Relaxed structures from a DFT study of Al on Zr's site in a stack of orthorhombic Hf0.5Zr0.5O2 between W(001) electrodes

They can include metastable forms and reference structures, such as a clean host or a free molecule. Learned potentials proposed many of the starting structures, and made any amorphous part.

A periodic cell (AlHf30O120W78Zr29), relaxed in r2SCAN:
258
Lattice="11.3919 0 0 0.3881 11.6729 0 0.2704 -0.4301 26.0584" pbc="T T T"
W 10.225 6.905 0.018
W 9.495 11.427 0.046
W 10.88 2.382 0.069
W 3.95 3.292 0.091
W 8.297 4.205 0.053
W 11.283 0.168 1.445
W 8.692 1.983 1.421
W 10.559 4.676 1.426
W 9.82 9.14 1.431
W 2.816 10.017 1.427
W 7.255 10.933 1.426
W 4.246 1.089 1.523
W 1.715 2.881 1.457
W 6.149 3.772 1.452
W 3.602 5.525 1.505
W 7.996 6.48 1.454
W 1.004 7.382 1.461
W 5.442 8.292 1.505
W 2.086 0.618 3.091
W 6.49 1.528 3.056
W 10.906 2.431 3.084
W 3.917 3.323 3.125
W 8.345 4.229 3.101
W 1.343 5.104 3.059
W 5.792 6.023 3.075
W 10.183 6.916 3.09
W 3.213 7.789 3.061
W 7.626 8.703 3.087
W 0.645 9.59 3.092
W 5.031 10.485 3.056
W 9.47 11.384 3.073
W 7.253 10.956 4.53
W 11.294 0.175 4.592
W 4.288 1.068 4.597
W 8.702 1.987 4.576
W 1.728 2.869 4.596
W 6.132 3.779 4.592
W 10.518 4.682 4.605
W 3.552 5.558 4.636
W 7.979 6.483 4.644
W 0.997 7.349 4.618
W 5.415 8.244 4.648
W 9.845 9.146 4.636
W 2.845 10.043 4.592
W 6.528 1.58 6.204
W 10.9 2.434 6.183
W 1.292 5.05 6.204
W 5.761 5.96 6.194
W 3.179 7.793 6.204
W 7.645 8.785 6.239
W 0.689 9.614 6.226
W 5.036 10.452 6.19
W 9.463 11.38 6.165
W 2.084 0.602 6.269
W 3.921 3.338 6.259
W 8.275 4.234 6.261
W 10.166 6.894 6.281
W 7.242 11.049 7.481
W 4.336 1.074 7.579
W 11.132 0.139 7.672
W 8.926 1.979 7.673
W 1.704 2.869 7.652
W 6.052 3.801 7.734
W 10.357 4.654 7.726
W 1.003 7.317 7.685
W 2.937 9.984 7.692
W 3.447 5.581 7.822
W 7.907 6.795 7.814
W 5.403 7.877 7.827
W 10.143 9.128 7.89
O 9.876 0.982 9.313
O 1.922 6.174 9.265
O 4.423 6.863 9.291
O 7.198 11.112 9.393
O 4.384 0.965 9.581
O 0.859 2.441 9.579
Hf 2.342 0.724 9.73
O 6.05 3.382 9.718
O 10.935 4.791 9.717
O 3.151 10.327 9.659
O 9.666 9.718 9.769
Hf 7.71 9.173 9.926
Hf 9.087 5.941 10.24
Hf 6.324 1.308 10.258
Hf 10.261 2.818 10.311
Hf 1.727 4.277 10.273
Hf 5.486 5.272 10.362
Hf 4.247 8.782 10.391
Hf 0.909 7.472 10.568
Hf 10.988 11.127 10.565
O 3.559 4.654 11.22
O 6.047 9.18 11.239
O 1.112 -0.073 11.361
O 2.578 2.181 11.367
O 7.861 2.192 11.442
O 10.496 6.893 11.392
O 11.766 9.253 11.421
O 7.344 5.862 11.46
O 9.333 4.29 11.552
O 2.632 8.111 11.57
O 4.911 6.926 11.674
O 7.399 11.431 11.68
O 10.378 1.319 11.799
O 0.41 3.532 11.833
O 8.314 8.334 11.791
O 1.388 5.871 11.863
O 5.169 1.367 12.04
O 3.933 10.378 12.073
O 5.724 4.151 12.229
O 9.902 10.67 12.27
Zr 4.087 2.952 12.641
Zr 0.945 1.676 12.682
Zr 6.569 7.589 12.726
Zr 2.061 9.951 12.715
Zr 8.459 0.664 12.82
Zr 7.639 3.932 12.766
Zr 3.295 6.285 12.783
Zr 10.084 8.687 12.768
Zr 5.732 11.042 12.791
Zr 11.008 5.138 12.909
O 1.04 -0.066 13.946
O 2.599 2.108 13.927
O 10.409 6.945 13.949
O 5.949 9.259 13.926
O 3.409 4.607 13.987
O 0.526 9.101 14.017
O 7.956 2.334 14.068
O 9.412 4.505 14.057
O 5 6.751 14.126
O 7.044 -0.174 14.182
O 11.478 2.705 14.346
O 2.523 7.303 14.403
O 7.737 7.57 14.45
O 4.595 0.24 14.589
O 9.757 0.601 14.575
O 5.236 2.904 14.565
O 7.015 4.968 14.574
O 0.793 5.239 14.562
O 9.46 9.542 14.595
O 3.17 9.841 14.56
Hf 2.699 0.171 15.299
Hf 9.681 2.574 15.318
Hf 1.901 3.601 15.339
Hf 8.692 6.014 15.329
Hf 0.651 7.276 15.288
Hf 4.247 8.304 15.333
Hf 7.544 9.637 15.318
Hf 11.161 10.673 15.258
Hf 5.113 4.846 15.354
Hf 6.205 1.396 15.453
O 2.164 1.799 16.335
O 10.288 6.716 16.465
O 5.787 9.039 16.503
O 7.832 2.071 16.616
O 3.415 4.212 16.591
O 9.332 4.248 16.574
O 1.272 11.287 16.563
O 7.213 11.264 16.638
O 4.854 6.542 16.661
O 11.781 8.874 16.652
O 10.318 1.628 17.028
O 0.638 3.647 16.984
O 1.367 6.279 17.005
O 3.094 8.309 17.049
O 8.213 8.62 17.013
O 9.985 10.664 16.956
O 7.608 6.012 17.125
O 3.709 10.947 17.082
O 5.014 1.464 17.161
O 5.809 3.959 17.168
Zr 10.999 5.175 17.739
Zr 8.631 0.522 17.837
Zr 0.828 1.563 17.839
Zr 10.042 8.681 17.835
Zr 7.684 3.955 17.887
Zr 3.174 6.287 17.9
Zr 6.511 7.571 17.861
Zr 2.028 9.831 17.9
Zr 5.551 11.102 17.898
Al 4.293 3.02 18.028
O 2.692 2.323 18.825
O 10.452 6.967 18.96
O 7.063 -0.115 19.124
O 1.21 -0.05 19.143
O 9.579 4.456 19.141
O 3.653 4.646 19.074
O 5.969 9.364 19.094
O 8.04 2.325 19.198
O 5.133 6.875 19.296
O 0.592 9.157 19.385
O 9.478 9.824 19.44
O 9.866 0.621 19.482
O 0.948 5.269 19.468
O 7.89 7.695 19.544
O 11.599 2.617 19.565
O 3.388 9.815 19.598
O 4.688 0.316 19.695
O 5.316 2.907 19.665
O 7.123 4.964 19.699
O 2.685 7.299 19.658
Hf 1.918 3.621 20.217
Hf 0.707 7.201 20.223
Hf 7.617 9.703 20.237
Hf 8.87 6.097 20.306
Hf 6.468 1.386 20.436
Hf 9.721 2.581 20.399
Hf 5.197 5.014 20.374
Hf 2.851 -0.001 20.468
Hf 4.397 8.36 20.614
Hf 11.162 10.765 20.563
O 10.457 6.677 21.422
O 2.572 1.835 21.514
O 3.323 4.451 21.61
O 7.606 11.184 21.624
O 9.507 4.313 21.739
O 6.217 8.93 21.708
O 1.507 11.197 21.718
O 7.99 2.21 21.781
O 10.346 1.031 21.862
O 4.899 6.521 21.906
O 10.441 9.561 21.923
O 0.633 3.427 21.995
O 5.828 3.887 22.024
O 7.725 6.271 22.023
O 1.359 6.448 21.992
O 5.303 1.197 22.142
O 4.142 10.78 22.115
O 3.153 8.29 22.279
Zr 4.175 2.785 22.504
Zr 0.822 1.393 22.718
Zr 7.646 4.303 22.718
Zr 11.239 5.283 22.753
Zr 3.096 6.301 23.023
Zr 6.077 10.965 22.986
Zr 6.452 7.415 23.332
Zr 8.921 1.223 23.492
Zr 2.868 9.903 23.611
Zr 10.23 8.922 23.886
O 6.995 0.649 24.046
O 1.566 5.033 23.994
O 8.086 8.465 23.978
O 0.95 9.223 24.015
O 1.991 0.348 24.081
O 6.623 5.431 24.132
O 10.414 6.617 24.099
O 5.248 9.374 24.119
O 9.8 10.995 24.099
O 10.891 1.903 24.191
O 8.519 3.248 24.212
O 3.848 3.243 24.314
W 6.502 0.788 25.928
W 1.777 5.018 25.903
W 5.189 10.193 25.929
W 2.453 0.098 26.017
W 6.013 5.816 25.952
W 3.653 7.115 25.978
W 7.851 8.246 26.032
W 0.947 9.183 26.034

A periodic cell (AlHf30O120W78Zr29), relaxed in HSE06:
258
Lattice="11.3919 0 0 0.3881 11.6729 0 0.2704 -0.4301 26.0584" pbc="T T T"
W 10.26 6.945 0.011
W 9.504 11.447 0.047
W 10.885 2.396 0.073
W 3.923 3.306 0.1
W 8.265 4.203 0.052
W 11.288 0.188 1.45
W 8.699 1.996 1.418
W 10.562 4.699 1.423
W 9.826 9.15 1.435
W 2.818 10.043 1.412
W 7.262 10.938 1.427
W 4.255 1.103 1.504
W 1.717 2.892 1.466
W 6.142 3.774 1.454
W 3.61 5.541 1.5
W 8.006 6.485 1.456
W 1.023 7.396 1.46
W 5.445 8.295 1.518
W 2.094 0.625 3.093
W 6.492 1.536 3.059
W 10.909 2.444 3.088
W 3.918 3.334 3.132
W 8.351 4.237 3.107
W 1.347 5.116 3.06
W 5.801 6.027 3.079
W 10.193 6.928 3.09
W 3.221 7.798 3.067
W 7.63 8.708 3.091
W 0.656 9.603 3.099
W 5.038 10.492 3.06
W 9.477 11.393 3.079
W 7.264 10.967 4.519
W 11.3 0.186 4.585
W 4.296 1.078 4.586
W 8.711 2.001 4.574
W 1.734 2.883 4.585
W 6.141 3.784 4.582
W 10.525 4.698 4.6
W 3.56 5.567 4.624
W 7.992 6.492 4.638
W 1.008 7.362 4.609
W 5.423 8.253 4.644
W 9.854 9.158 4.631
W 2.854 10.054 4.581
W 6.527 1.58 6.206
W 10.916 2.447 6.177
W 1.302 5.061 6.197
W 5.772 5.967 6.185
W 3.188 7.81 6.202
W 7.649 8.8 6.228
W 0.696 9.626 6.221
W 5.049 10.457 6.189
W 9.47 11.392 6.163
W 2.096 0.613 6.264
W 3.928 3.351 6.259
W 8.282 4.245 6.262
W 10.179 6.909 6.285
W 7.256 11.048 7.486
W 4.338 1.076 7.57
W 1.721 2.888 7.638
W 11.117 0.144 7.664
W 8.971 1.997 7.671
W 6.051 3.809 7.727
W 10.36 4.654 7.723
W 1.034 7.329 7.668
W 2.956 9.992 7.69
W 3.453 5.579 7.822
W 7.912 6.835 7.81
W 5.411 7.851 7.826
W 10.173 9.149 7.899
O 9.914 0.997 9.311
O 1.915 6.211 9.256
O 4.431 6.858 9.29
O 7.22 11.116 9.392
O 4.385 0.988 9.56
O 0.918 2.472 9.577
Hf 2.354 0.724 9.74
O 6.073 3.384 9.701
O 10.947 4.804 9.717
O 3.176 10.34 9.653
O 9.681 9.705 9.775
Hf 7.724 9.164 9.938
Hf 9.083 5.91 10.235
Hf 6.318 1.308 10.276
Hf 10.319 2.822 10.302
Hf 1.727 4.332 10.252
Hf 5.47 5.255 10.366
Hf 4.236 8.775 10.389
Hf 0.889 7.493 10.566
Hf 10.991 11.126 10.571
O 3.543 4.643 11.249
O 6.044 9.151 11.225
O 1.109 -0.085 11.365
O 2.586 2.123 11.41
O 10.476 6.891 11.38
O 7.834 2.175 11.475
O 9.343 4.266 11.548
O 7.347 5.847 11.476
O 11.756 9.253 11.458
O 2.622 8.119 11.568
O 4.901 6.908 11.682
O 7.373 11.433 11.695
O 10.387 1.323 11.795
O 0.436 3.539 11.83
O 8.306 8.347 11.815
O 1.379 5.892 11.852
O 5.146 1.354 12.033
O 3.935 10.358 12.079
O 5.726 4.11 12.21
O 9.882 10.675 12.256
Zr 0.948 1.672 12.689
Zr 4.08 2.939 12.657
Zr 6.562 7.588 12.723
Zr 2.065 9.948 12.732
Zr 8.447 0.658 12.83
Zr 7.64 3.925 12.76
Zr 3.288 6.282 12.79
Zr 10.074 8.694 12.779
Zr 5.719 11.044 12.804
Zr 11.01 5.136 12.906
O 1.057 -0.063 13.944
O 2.586 2.128 13.943
O 10.432 6.951 13.932
O 5.964 9.262 13.913
O 9.412 4.518 14.046
O 3.422 4.612 13.989
O 0.518 9.119 14.033
O 7.972 2.338 14.072
O 4.989 6.762 14.125
O 7.035 -0.164 14.186
O 11.472 2.708 14.337
O 2.515 7.309 14.39
O 7.738 7.565 14.435
O 0.799 5.239 14.542
O 4.588 0.245 14.584
O 9.758 0.597 14.567
O 5.235 2.898 14.563
O 7.007 4.964 14.553
O 9.453 9.547 14.589
O 3.172 9.842 14.557
Hf 2.695 0.168 15.314
Hf 9.687 2.566 15.324
Hf 1.891 3.603 15.345
Hf 8.677 6.006 15.326
Hf 0.647 7.275 15.291
Hf 4.234 8.297 15.341
Hf 7.538 9.629 15.32
Hf 11.152 10.672 15.275
Hf 5.113 4.839 15.359
Hf 6.202 1.393 15.464
O 2.145 1.796 16.342
O 10.287 6.696 16.454
O 5.795 9.006 16.492
O 7.835 2.056 16.628
O 3.414 4.208 16.591
O 9.315 4.242 16.573
O 1.28 11.27 16.564
O 7.191 11.258 16.637
O 4.834 6.536 16.663
O 11.76 8.87 16.667
O 10.318 1.601 17.033
O 0.608 3.64 16.975
O 1.362 6.26 16.999
O 3.069 8.3 17.047
O 8.214 8.598 17.008
O 9.961 10.657 16.965
O 7.583 5.997 17.111
O 3.717 10.919 17.082
O 4.999 1.453 17.166
O 5.812 3.938 17.165
Zr 10.991 5.172 17.735
Zr 0.829 1.566 17.849
Zr 10.03 8.681 17.84
Zr 8.631 0.522 17.851
Zr 7.682 3.946 17.889
Zr 3.164 6.283 17.897
Zr 6.509 7.56 17.858
Zr 2.028 9.832 17.91
Zr 5.545 11.11 17.907
Al 4.287 3.019 18.034
O 2.674 2.345 18.822
O 10.444 6.965 18.949
O 7.055 -0.12 19.114
O 1.239 -0.049 19.116
O 9.569 4.455 19.132
O 3.647 4.654 19.073
O 5.957 9.356 19.077
O 8.033 2.32 19.204
O 5.127 6.87 19.288
O 0.584 9.16 19.39
O 9.463 9.805 19.448
O 9.848 0.612 19.503
O 0.935 5.263 19.453
O 7.876 7.684 19.533
O 11.592 2.607 19.572
O 2.675 7.294 19.645
O 3.376 9.81 19.615
O 4.68 0.309 19.695
O 5.299 2.904 19.676
O 7.118 4.957 19.682
Hf 1.905 3.625 20.223
Hf 0.698 7.192 20.215
Hf 7.592 9.693 20.228
Hf 8.863 6.085 20.302
Hf 6.463 1.374 20.443
Hf 9.714 2.571 20.416
Hf 5.194 5.007 20.369
Hf 2.844 -0.012 20.489
Hf 4.392 8.345 20.612
Hf 11.141 10.744 20.583
O 10.464 6.645 21.409
O 2.565 1.837 21.528
O 3.326 4.449 21.61
O 7.55 11.182 21.604
O 9.494 4.312 21.745
O 6.207 8.914 21.701
O 1.481 11.245 21.689
O 7.986 2.205 21.797
O 10.335 1.054 21.892
O 4.885 6.523 21.9
O 10.455 9.554 21.947
O 0.627 3.431 22.009
O 5.83 3.888 22.023
O 7.71 6.255 22.013
O 1.362 6.428 21.975
O 5.284 1.198 22.138
O 4.123 10.777 22.149
O 3.146 8.288 22.287
Zr 4.177 2.789 22.49
Zr 0.821 1.387 22.727
Zr 7.64 4.302 22.719
Zr 11.247 5.287 22.756
Zr 3.093 6.319 23.011
Zr 6.061 10.982 22.996
Zr 6.463 7.413 23.33
Zr 8.927 1.235 23.523
Zr 2.892 9.874 23.658
Zr 10.247 8.932 23.937
O 6.999 0.645 24.036
O 1.585 5.06 23.996
O 8.1 8.42 23.994
O 0.965 9.228 24.033
O 1.961 0.293 24.086
O 6.623 5.439 24.12
O 10.442 6.628 24.096
O 5.292 9.383 24.123
O 9.788 11.001 24.107
O 10.903 1.902 24.204
O 8.513 3.26 24.218
O 3.852 3.151 24.307
W 6.524 0.757 25.922
W 1.785 5.042 25.898
W 6.031 5.83 25.941
W 5.218 10.191 25.933
W 2.454 0.107 26.019
W 3.69 7.127 25.981
W 7.841 8.206 26.032
W 0.92 9.194 26.044
